Relaxed crystal structures

Eu2AuPb (P4/mmm), relaxed in r2SCAN:
{"group": "P4/mmm", "cell": {"a": 3.744, "c": 8.173}, "sites": [["Eu", "2g", 0, 0, 0.2265], ["Au", "1c", 0.5, 0.5, 0], ["Pb", "1d", 0.5, 0.5, 0.5]]}

GdAuZn2 (Cmcm), relaxed in r2SCAN:
{"group": "Cmcm", "cell": {"a": 4.509, "b": 10.041, "c": 6.731}, "sites": [["Gd", "4c", 0, 0.0894, 0.25], ["Au", "4c", 0, 0.794, 0.25], ["Zn", "8f", 0, 0.378, 0.0602]]}

GdAuZn2 (Cmcm), relaxed in PBEsol:
{"group": "Cmcm", "cell": {"a": 4.486, "b": 9.907, "c": 6.683}, "sites": [["Gd", "4c", 0, 0.09, 0.25], ["Au", "4c", 0, 0.7945, 0.25], ["Zn", "8f", 0, 0.3777, 0.0597]]}

GdAg2Au (Pmmn), relaxed in r2SCAN:
{"group": "Pmmn", "origin": 2, "cell": {"a": 5.043, "b": 6, "c": 5.37}, "sites": [["Gd", "2a", 0.25, 0.25, 0.1324], ["Ag", "4e", 0.25, 0.5047, 0.6389], ["Au", "2b", 0.25, 0.75, 0.1699]]}
